Relaxed structures from a DFT study of interstitial H near the interface of amorphous HfO2 on amorphous Al2O3

They can include metastable forms and reference structures, such as a clean host or a free molecule. Learned potentials proposed many of the starting structures, and made any amorphous part.

A periodic cell (Al52HHf40O158, charge -1), relaxed in r2SCAN:
251
Lattice="11 0 0 0 11 0 0 0 23.3476" pbc="T T T"
Al 1.525 1.959 0.026
Al 7.746 5.681 0.04
O 0.756 4.524 0.129
Hf 10.986 6.589 0.166
Hf 4.878 2.28 0.414
O 2.197 0.423 0.496
O 3.738 5.565 0.546
Hf 1.307 9.666 0.488
O 9.679 2.972 0.568
O 7.151 7.251 0.649
Hf 8.097 1.702 0.673
Hf 4.748 10.113 0.76
Hf 8.111 8.936 1.107
O 1.715 7.676 1.157
O 10.07 8.222 1.171
O 4.489 7.854 1.267
O 8.629 10.947 1.516
O 7.404 5.01 1.662
O 1.113 2.141 1.778
Hf 5.369 5.888 1.82
O 4.432 1.026 1.866
O 5.039 3.753 1.933
O 6.345 9.753 1.923
O 10.097 5.666 2.015
Hf -0.001 3.839 2.179
O 3.258 9.912 2.154
O 0.775 10.014 2.467
O 7.047 1.759 2.584
Hf 2.377 0.755 2.702
Hf 2.986 8.047 2.951
O 1.566 4.551 3.061
Hf 10.733 8.35 3.148
O 8.506 9.04 3.204
O 3.961 6.327 3.321
Hf 8.419 5.309 3.363
Hf 7.435 10.915 3.36
O 6.602 6.523 3.53
O 9.54 3.539 3.601
Hf 5.348 2.71 3.661
O 1.308 7.254 3.731
O 3.577 1.807 4.073
O 9.481 6.981 4.209
O 7.073 3.987 4.359
O 9.013 0.606 4.487
O 1.325 0.921 4.455
O 4.502 4.273 4.606
Hf 2.588 5.246 4.569
Hf 7.511 7.972 4.747
O 3.383 8.875 4.696
O 6.489 9.824 4.85
O 10.803 9.162 5.005
Hf 8.414 2.536 5.071
O 6.484 1.602 5.166
Hf 10.816 0.12 5.444
O 1.951 3.558 5.55
Hf 5.714 5.611 5.602
O 7.768 6.058 5.735
O 5.794 7.638 5.881
Hf 4.695 9.337 6.019
O 4.211 0.322 6.117
Hf 2.652 1.66 6.05
O 10.05 5.08 6.131
O 1.311 6.065 6.053
Hf 10.523 7.196 6.095
O 10.325 2.118 6.19
O 8.636 8.571 6.269
O 3.805 6.006 6.394
O 1.45 0.037 6.818
O 8.108 3.188 6.933
O 4.377 2.86 7.006
Hf 0.643 4.129 6.982
Hf 5.695 1.289 7.17
O 0.937 8.221 7.316
O 9.927 10.641 7.384
O 7.765 0.84 7.485
O 6.264 5.049 7.492
Hf 8.421 5.12 7.48
Hf 7.936 9.853 7.556
Hf 2.552 6.96 7.67
O 5.896 10.162 7.723
O 1.63 2.434 7.812
O 3.69 8.728 7.796
O 9.623 6.898 7.879
Hf 9.461 1.803 8.075
Hf 0.665 9.956 8.337
O 10.088 3.813 8.428
O 1.505 5.326 8.394
Hf 4.915 4.046 8.624
O 3.898 0.827 8.718
O 6.045 2.375 8.93
O 4.122 5.917 9.268
O 8.392 9.247 9.35
O 0.01 0.828 9.362
Hf 4.286 9.94 9.396
O 8.36 5.475 9.539
Hf 2.215 1.675 9.605
O 3.199 3.527 9.666
O 2.132 10.347 9.734
O 2.236 7.312 9.928
Hf 9.44 7.332 9.858
O 10.997 8.684 9.899
O 8.873 2.171 9.988
O 5.791 8.447 9.996
Hf 2.186 5.218 10.276
Hf 9.572 4.049 10.508
O 5.834 10.935 10.458
O 0.797 3.772 10.555
O 5.599 3.99 10.786
Hf 5.572 1.891 10.857
Hf 4.526 7.141 10.851
O 10.524 6.034 10.998
Hf 7.245 9.595 11.048
O 3.639 8.961 11.223
Hf 10.19 0.844 11.282
O 3.691 1.537 11.264
Hf 1.52 8.886 11.334
O 8.372 7.857 11.483
O 1.269 1.437 11.593
O 8.245 0.258 11.753
O 8.226 4.415 12.04
O 3.207 5.93 11.989
O 6.127 6.485 12.018
O 10.155 2.7 12.111
Al 6.494 4.742 12.054
O 10.972 10.102 12.083
Al 0.862 3.167 12.228
Al 2.723 1.194 12.731
O 6.455 2.051 12.677
Al 10.732 6.258 12.76
O 1.105 7.433 12.808
Al 7.476 7.312 12.957
O 6.826 9.075 12.981
O 0.632 4.764 13.1
O 2.112 10.438 13.212
Al 8.106 1.299 13.311
O 2.219 2.888 13.38
O 9.051 6.309 13.548
O 4.242 0.609 13.623
Al 2.717 6.577 13.603
O 9.815 0.712 13.663
O 6.551 4.542 13.847
Al 0.318 10.637 13.859
Al 8.347 4.507 13.959
O 3.521 8.163 13.969
Al 5.613 1.515 14.169
Al 3.57 9.99 14.244
O 8.605 2.773 14.287
O 7.003 0.441 14.514
O 4.352 5.818 14.456
Al 1.499 4.068 14.685
O 6.727 7.269 14.713
Al 6.805 9.675 14.651
O 0.843 1.161 14.903
Al 10.198 2.078 14.906
Al 4.868 7.487 14.99
Al 5.352 4.558 15.122
O 1.937 5.815 15.059
O 10.803 9.576 15.168
O 10.804 3.773 15.326
O 5.15 9.462 15.271
O 5.198 2.733 15.404
O 8.199 9.14 15.602
O 8.395 5.163 15.783
O 3.073 10.813 15.761
Al 8.172 7.263 15.875
O 2.378 3.172 15.999
Al 2.168 1.327 16.05
O 9.953 7.034 16.182
O 9.614 1.163 16.308
Al 10.224 5.153 16.423
Al 9.269 10.373 16.363
Al 0.03 8.411 16.471
O 4.235 7.282 16.644
Al 2.291 6.228 16.798
O 5.824 4.851 16.858
Al 4.278 10.29 17.013
O 1.588 7.876 17.136
Al 5.495 2.342 17.183
O 7.232 2.803 17.341
Al 7.605 4.61 17.305
O 0.734 5.425 17.312
O 5.322 0.658 17.446
O 7.279 7.169 17.441
Al 8.5 1.612 17.561
O 10.349 9.673 17.597
O 7.959 10.944 17.606
O 2.535 1.522 17.754
Al 2.559 3.359 17.792
Al 5.539 7.597 17.78
O 9.581 4.329 17.92
O 3.192 5.136 17.901
O 5.421 9.298 17.985
O 2.873 10.056 18.182
O 4.426 3.135 18.428
Al 4.908 4.941 18.463
Al 2.054 8.631 18.672
Al 6.697 10.331 18.671
O 1.183 3.463 18.958
Al 0.17 4.939 18.981
O 7.566 5.097 19.025
O 9.136 2.035 19.114
O 5.286 6.564 19.154
Al 7.89 6.996 19.225
Al 10.702 10.343 19.21
Al 2.736 0.489 19.272
O 9.615 6.874 19.281
O 7.418 8.89 19.507
O 0.879 0.591 19.574
Al 8.8 3.835 19.572
O 0.618 8.918 19.664
O 1.079 6.219 19.872
O 3.03 7.946 19.928
O 6.674 0.431 20.157
Al 1.014 2.252 20.244
O 2.774 1.97 20.338
O 5.33 4.444 20.294
Al 10.86 7.446 20.298
O 9.367 10.686 20.253
O 3.947 10.649 20.431
Al 8.263 1.259 20.491
Al 3.962 3.224 20.482
O 10.257 4.195 20.538
O 7.793 3.033 20.807
Al 2.625 6.353 20.751
Al 5.669 6.131 20.985
O 7.213 7.006 20.967
O 2.956 4.588 21.12
Al 3.942 8.951 21.138
Al 7.136 8.742 21.242
Al 5.349 0.365 21.473
O 5.099 2.291 21.527
Al 6.411 3.584 21.649
O 4.296 7.038 21.691
O 5.587 9.425 21.84
O 0.517 2.41 21.959
O 10.638 7.713 21.979
Al 9.511 10.492 21.986
O 8.716 1.045 22.201
Al 10.324 3.829 22.393
O 6.327 5.2 22.418
O 1.92 6.445 22.407
O 8.278 9.328 22.441
H 4.076 0.419 22.731
O 3.087 9.053 22.748
O 0.045 10.448 22.658
O 9.363 5.385 22.772
Al 2.53 4.688 22.918
O 6.184 0.573 23.244
O 2.991 2.975 23.248
O 6.747 2.997 23.319
Al 3.302 7.261 23.344

A periodic cell (Al52HHf40O158, charge +1), relaxed in r2SCAN:
251
Lattice="11 0 0 0 11 0 0 0 23.3476" pbc="T T T"
Al 1.578 2.001 0.033
Al 7.743 5.673 0.001
Al 3.343 7.281 0.013
O 0.787 4.569 0.126
Hf 10.985 6.634 0.151
O 2.287 0.434 0.369
Hf 4.813 2.289 0.458
O 9.755 3.027 0.588
O 3.751 5.595 0.581
O 7.106 7.218 0.649
Hf 1.324 9.69 0.626
Hf 8.232 1.803 0.787
Hf 4.611 10.034 0.962
O 10.068 8.301 1.125
Hf 8.055 8.916 1.131
O 1.713 7.739 1.159
O 4.47 7.876 1.363
O 8.617 10.942 1.42
O 7.45 4.95 1.62
O 1.151 2.169 1.772
Hf 5.392 5.859 1.857
O 6.329 9.811 1.909
O 4.403 1.034 1.955
O 5.074 3.746 1.954
O 10.135 5.724 2.003
Hf 0.07 3.923 2.201
O 3.034 9.91 2.221
O 0.585 10.149 2.395
O 7.057 1.75 2.545
Hf 2.364 0.855 2.787
Hf 2.958 7.972 3.037
O 1.628 4.589 3.091
Hf 10.65 8.39 3.161
O 8.475 9.059 3.197
Hf 8.426 5.306 3.348
O 3.97 6.283 3.367
Hf 7.434 10.937 3.427
O 6.637 6.52 3.488
O 9.585 3.554 3.575
Hf 5.378 2.689 3.699
O 1.23 7.316 3.719
O 3.564 1.865 4.121
O 9.454 6.992 4.2
O 7.114 3.975 4.34
O 9.048 0.621 4.455
O 1.341 0.924 4.497
O 4.558 4.244 4.66
Hf 2.653 5.168 4.668
O 3.378 8.855 4.718
Hf 7.497 7.96 4.766
O 6.467 9.81 4.827
O 10.783 9.185 5
O 6.542 1.553 5.108
Hf 8.461 2.553 5.083
Hf 10.825 0.127 5.49
O 1.948 3.519 5.586
Hf 5.729 5.596 5.678
O 7.76 6.058 5.754
O 5.779 7.626 5.868
O 4.247 0.319 6.086
O 10.053 5.083 6.129
O 1.33 6.058 6.052
Hf 10.537 7.19 6.104
Hf 4.689 9.335 6.054
Hf 2.68 1.649 6.151
O 10.323 2.119 6.202
O 8.629 8.582 6.263
O 3.815 5.977 6.435
O 1.458 0.025 6.844
O 8.094 3.187 6.929
O 4.393 2.847 7.021
Hf 0.635 4.126 7.013
Hf 5.705 1.271 7.208
O 0.936 8.218 7.318
O 9.932 10.638 7.395
O 7.771 0.833 7.491
O 6.276 5.044 7.544
Hf 8.433 5.119 7.506
Hf 7.949 9.845 7.584
Hf 2.546 6.963 7.709
O 5.907 10.151 7.715
O 1.616 2.435 7.842
O 3.692 8.726 7.809
O 9.623 6.906 7.879
Hf 9.458 1.798 8.104
O 10.073 3.814 8.428
O 1.497 5.324 8.408
Hf 0.66 9.946 8.377
O 3.868 0.809 8.663
Hf 4.913 4.034 8.675
O 6.037 2.347 8.955
O 4.118 5.906 9.287
O 10.997 0.82 9.376
O 8.403 9.251 9.373
Hf 4.277 9.941 9.423
O 8.37 5.481 9.55
Hf 2.207 1.668 9.636
O 3.193 3.519 9.689
O 2.13 10.354 9.754
O 2.235 7.313 9.92
Hf 9.44 7.331 9.877
O 0.003 8.678 9.915
O 8.868 2.176 9.998
O 5.786 8.452 9.995
Hf 2.176 5.221 10.302
O 5.833 10.935 10.44
Hf 9.579 4.051 10.529
O 0.793 3.757 10.551
O 5.605 3.98 10.791
Hf 5.59 1.878 10.899
Hf 4.531 7.142 10.861
O 10.537 6.032 11.004
Hf 7.237 9.594 11.065
O 3.637 8.959 11.232
Hf 10.171 0.845 11.305
O 3.702 1.495 11.26
Hf 1.52 8.893 11.369
O 8.374 7.862 11.497
O 1.27 1.431 11.602
O 8.219 0.272 11.758
O 8.229 4.411 12.038
O 3.207 5.941 11.996
O 6.132 6.489 12.011
O 10.16 2.702 12.127
Al 6.5 4.749 12.053
O 10.959 10.102 12.088
Al 0.87 3.164 12.231
Al 2.724 1.19 12.742
O 6.44 2.053 12.715
Al 10.738 6.258 12.771
O 1.104 7.439 12.821
Al 7.472 7.314 12.97
O 6.812 9.077 12.992
O 0.651 4.767 13.089
O 2.106 10.422 13.202
Al 8.088 1.3 13.333
O 2.238 2.894 13.366
O 9.055 6.306 13.552
Al 2.726 6.582 13.616
O 4.219 0.61 13.665
O 9.799 0.707 13.663
O 6.558 4.571 13.84
Al 0.315 10.642 13.855
Al 8.348 4.51 13.957
O 3.516 8.171 13.987
Al 5.596 1.511 14.209
O 8.601 2.777 14.293
Al 3.546 9.986 14.269
O 6.997 0.441 14.536
O 4.348 5.844 14.47
Al 1.516 4.063 14.677
O 6.722 7.272 14.723
Al 6.798 9.677 14.666
O 0.844 1.168 14.87
Al 10.199 2.087 14.893
Al 4.867 7.507 15.011
Al 5.355 4.582 15.107
O 1.934 5.816 15.062
O 10.79 9.594 15.177
O 10.814 3.777 15.312
O 5.146 9.465 15.304
O 5.189 2.783 15.376
O 8.199 9.133 15.601
O 8.394 5.161 15.779
O 3.011 10.759 15.791
Al 8.173 7.259 15.87
O 2.384 3.155 15.991
Al 2.147 1.305 16.053
O 9.948 7.04 16.184
O 9.624 1.169 16.298
Al 9.3 10.373 16.311
Al 10.218 5.144 16.401
Al 0.032 8.413 16.466
O 4.26 7.318 16.676
Al 2.267 6.24 16.796
O 5.817 4.838 16.863
Al 4.291 10.284 17.017
Al 5.464 2.384 17.148
O 1.594 7.9 17.144
O 5.231 0.717 17.295
O 7.218 2.789 17.34
Al 7.604 4.583 17.291
O 0.706 5.468 17.304
Al 8.485 1.6 17.536
O 7.299 7.136 17.455
O 10.344 9.68 17.596
O 7.984 10.922 17.581
O 2.383 1.522 17.777
Al 2.505 3.368 17.779
Al 5.566 7.607 17.806
O 9.574 4.295 17.899
O 3.168 5.153 17.89
O 5.482 9.325 18.05
O 2.901 10.079 18.236
O 4.37 3.138 18.42
Al 4.878 4.953 18.438
Al 2.059 8.654 18.677
Al 6.874 10.195 18.697
O 1.137 3.533 18.933
Al 0.117 5.026 18.963
O 7.582 5.049 19.023
O 9.132 1.994 19.105
O 5.282 6.561 19.169
Al 7.963 6.882 19.205
Al 10.652 10.353 19.202
Al 2.641 0.527 19.29
O 9.705 6.688 19.297
O 7.647 8.781 19.483
Al 8.817 3.786 19.55
O 0.805 0.598 19.717
O 0.597 8.936 19.66
O 1.103 6.221 19.905
O 3.017 7.96 19.951
O 6.694 0.421 20.061
Al 0.935 2.36 20.235
O 2.695 2.036 20.32
O 5.338 4.424 20.269
Al 10.888 7.446 20.297
O 9.345 10.693 20.307
Al 3.938 3.237 20.422
Al 8.255 1.258 20.498
O 10.285 4.1 20.549
O 3.755 10.695 20.553
O 7.812 3.009 20.819
Al 2.647 6.365 20.757
Al 5.675 6.079 20.985
O 7.259 6.896 20.968
O 2.975 4.612 21.139
Al 3.954 8.937 21.13
Al 5.291 0.318 21.224
Al 7.193 8.629 21.178
O 5.045 2.253 21.445
O 5.649 9.375 21.453
Al 6.379 3.493 21.612
O 4.321 7.022 21.716
H 0.586 10.914 21.732
O 0.52 2.397 22.004
O 10.62 7.77 21.966
Al 9.399 10.465 22.032
O 8.589 0.996 22.27
Al 10.367 3.863 22.394
O 6.326 5.082 22.437
O 1.94 6.5 22.424
O 8.23 9.263 22.457
O 0.105 10.493 22.472
O 9.385 5.41 22.757
O 3.199 9.078 22.819
Al 2.553 4.744 22.917
O 5.298 0.384 23.011
O 6.706 2.722 23.264
O 3.013 3.032 23.267

A periodic cell (Al52HHf40O158, net moment 1 μB), relaxed in r2SCAN:
251
Lattice="11 0 0 0 11 0 0 0 23.3476" pbc="T T T"
Al 7.748 5.689 0.01
O 0.772 4.587 0.102
Al 3.312 7.254 0.066
Hf 0.006 6.665 0.158
Hf 4.742 2.251 0.437
O 9.725 3.01 0.543
Hf 1.449 9.863 0.55
O 3.74 5.564 0.572
O 7.073 7.228 0.632
Hf 8.178 1.808 0.795
Hf 4.667 10.01 0.962
O 1.701 7.748 1.178
O 9.947 8.119 1.224
Hf 8.06 8.903 1.156
O 4.471 7.827 1.397
O 8.528 10.953 1.486
O 1.177 2 1.593
O 7.431 4.946 1.611
O 4.298 0.993 1.873
O 5.025 3.712 1.937
Hf 5.369 5.84 1.877
O 10.158 5.591 2.023
O 6.306 9.74 2.002
Hf 0.073 3.799 2.136
O 3.094 9.908 2.174
O 6.979 1.734 2.566
O 0.678 10.043 2.572
Hf 2.251 0.736 2.81
Hf 2.925 7.994 3.01
O 1.64 4.427 3.062
Hf 10.701 8.365 3.153
O 8.487 9.068 3.236
Hf 8.463 5.266 3.315
O 3.935 6.295 3.373
Hf 7.413 10.927 3.435
O 9.565 3.462 3.527
O 6.637 6.486 3.494
Hf 5.325 2.681 3.7
O 1.253 7.199 3.747
O 3.562 1.789 4.123
O 9.436 6.957 4.197
O 7.115 3.979 4.349
O 9.014 0.616 4.487
O 1.25 1.013 4.52
O 4.516 4.253 4.63
Hf 2.578 5.199 4.613
O 3.335 8.923 4.691
Hf 7.489 7.942 4.755
O 6.482 9.817 4.895
O 10.774 9.125 5.041
O 6.505 1.575 5.146
Hf 8.437 2.554 5.093
Hf 10.786 0.088 5.478
O 1.944 3.541 5.597
Hf 5.694 5.594 5.652
O 7.721 6.079 5.802
O 5.725 7.618 5.812
Hf 4.659 9.332 6.037
O 4.211 0.315 6.125
Hf 2.645 1.651 6.114
O 10.002 5.031 6.105
O 1.275 6.033 6.071
Hf 10.498 7.172 6.092
O 10.296 2.108 6.223
O 8.607 8.547 6.279
O 3.772 5.979 6.412
O 1.435 0.009 6.825
O 4.365 2.848 7.021
O 8.061 3.171 6.954
Hf 0.605 4.114 7.004
Hf 5.685 1.277 7.194
O 0.913 8.201 7.327
O 9.904 10.625 7.391
O 7.743 0.821 7.507
O 6.231 5.038 7.535
Hf 8.393 5.107 7.501
Hf 7.91 9.834 7.561
Hf 2.517 6.944 7.697
O 5.871 10.143 7.729
O 1.599 2.421 7.841
O 3.67 8.711 7.803
O 9.625 6.864 7.883
Hf 9.431 1.79 8.101
O 10.052 3.808 8.436
O 1.485 5.304 8.414
Hf 0.641 9.938 8.354
O 3.865 0.815 8.699
Hf 4.883 4.029 8.66
O 6.019 2.356 8.951
O 4.091 5.903 9.283
O 10.977 0.81 9.374
O 8.375 9.236 9.351
Hf 4.27 9.936 9.405
Hf 2.197 1.66 9.624
O 8.341 5.477 9.555
O 3.172 3.513 9.709
O 2.112 10.343 9.741
O 2.207 7.306 9.93
Hf 9.421 7.329 9.862
O 10.977 8.683 9.912
O 8.853 2.175 10.011
O 5.778 8.448 9.996
Hf 2.155 5.22 10.304
O 5.822 10.934 10.449
Hf 9.561 4.052 10.519
O 0.761 3.768 10.551
O 5.588 3.986 10.796
Hf 5.568 1.882 10.886
Hf 4.517 7.138 10.851
O 10.519 6.043 10.999
Hf 7.23 9.597 11.053
O 3.625 8.954 11.221
Hf 10.165 0.847 11.295
O 3.691 1.487 11.275
Hf 1.508 8.894 11.342
O 8.362 7.867 11.49
O 1.254 1.438 11.599
O 8.22 0.266 11.762
O 8.221 4.422 12.044
Al 6.491 4.756 12.047
O 3.201 5.951 12.004
O 6.12 6.497 12.013
O 10.144 2.699 12.137
O 10.952 10.106 12.091
Al 0.85 3.172 12.223
Al 2.705 1.207 12.742
O 6.433 2.056 12.705
Al 10.727 6.278 12.76
O 1.098 7.454 12.819
Al 7.462 7.325 12.962
O 6.807 9.088 12.988
O 0.636 4.785 13.078
O 2.106 10.43 13.2
Al 8.086 1.308 13.326
O 2.233 2.925 13.34
O 9.047 6.329 13.549
Al 2.719 6.614 13.61
O 4.185 0.652 13.711
O 9.787 0.703 13.682
O 6.553 4.587 13.838
Al 0.313 10.646 13.848
Al 8.342 4.521 13.95
O 3.52 8.192 13.993
Al 5.596 1.532 14.207
O 8.596 2.787 14.295
Al 3.534 10.002 14.276
O 6.992 0.457 14.531
O 4.346 5.866 14.488
Al 1.513 4.097 14.648
O 6.725 7.295 14.725
Al 6.811 9.693 14.66
O 0.864 1.19 14.825
Al 10.203 2.101 14.88
Al 4.873 7.528 15.012
Al 5.359 4.604 15.111
O 1.923 5.852 15.053
O 10.814 9.622 15.205
O 10.819 3.792 15.298
O 5.156 9.493 15.304
O 5.203 2.807 15.376
O 8.216 9.157 15.596
O 8.398 5.184 15.764
O 2.996 10.734 15.818
O 2.398 3.194 15.945
Al 8.191 7.276 15.854
Al 2.18 1.332 15.987
O 9.966 7.059 16.171
O 9.666 1.194 16.308
Al 9.328 10.395 16.318
Al 10.222 5.156 16.387
Al 0.04 8.431 16.494
O 4.283 7.369 16.682
Al 2.256 6.267 16.789
O 5.839 4.858 16.863
Al 4.343 10.283 16.999
Al 5.485 2.4 17.141
O 1.62 7.939 17.164
O 5.239 0.736 17.263
O 7.236 2.803 17.349
Al 7.63 4.598 17.291
O 0.704 5.492 17.295
Al 8.527 1.633 17.547
O 7.334 7.154 17.451
O 10.336 9.676 17.626
O 8.017 10.956 17.572
O 2.409 1.565 17.697
Al 2.505 3.409 17.735
Al 5.602 7.613 17.803
O 9.559 4.296 17.866
O 3.182 5.176 17.852
O 5.551 9.337 18.047
O 3.012 10.105 18.316
O 4.369 3.153 18.394
Al 4.885 4.958 18.428
Al 2.107 8.68 18.702
Al 6.95 10.19 18.697
O 1.138 3.562 18.898
Al 0.112 5.068 18.966
O 7.604 5.077 19.024
O 9.166 2.011 19.123
Al 2.574 0.594 19.179
O 5.301 6.558 19.155
Al 8.028 6.902 19.188
Al 10.657 10.354 19.243
O 9.772 6.699 19.25
O 0.791 0.656 19.541
O 7.783 8.811 19.466
Al 8.817 3.803 19.554
O 0.646 8.96 19.677
O 1.147 6.248 19.881
O 6.743 0.435 20.028
O 3.071 7.959 19.951
Al 0.908 2.366 20.173
O 2.692 2.027 20.262
O 5.351 4.405 20.254
Al 10.927 7.462 20.3
Al 3.947 3.224 20.408
O 9.424 10.732 20.413
Al 8.303 1.26 20.53
O 10.271 4.189 20.517
O 7.827 3.013 20.824
Al 2.679 6.353 20.753
O 3.672 10.727 20.781
O 7.298 6.931 20.923
Al 5.738 6.065 20.955
O 2.982 4.6 21.11
Al 7.307 8.66 21.163
Al 4.05 8.791 21.182
Al 5.419 0.3 21.256
O 5.71 9.386 21.278
O 5.056 2.205 21.412
H 3.138 0.053 21.616
Al 6.388 3.477 21.626
O 4.375 6.983 21.701
O 0.49 2.45 21.91
O 10.591 7.759 21.952
Al 9.489 10.539 22.17
O 8.495 0.999 22.302
Al 10.362 3.893 22.376
O 6.381 5.09 22.387
O 1.961 6.505 22.404
O 8.257 9.305 22.49
O 9.384 5.429 22.769
O 3.323 9.006 22.826
Al 2.533 4.719 22.901
O 5.476 0.337 23.026
O 2.568 0.402 23.009
O 10.956 10.683 22.995
Al 1.588 1.842 23.186
O 2.972 3.016 23.203
O 6.65 2.744 23.281
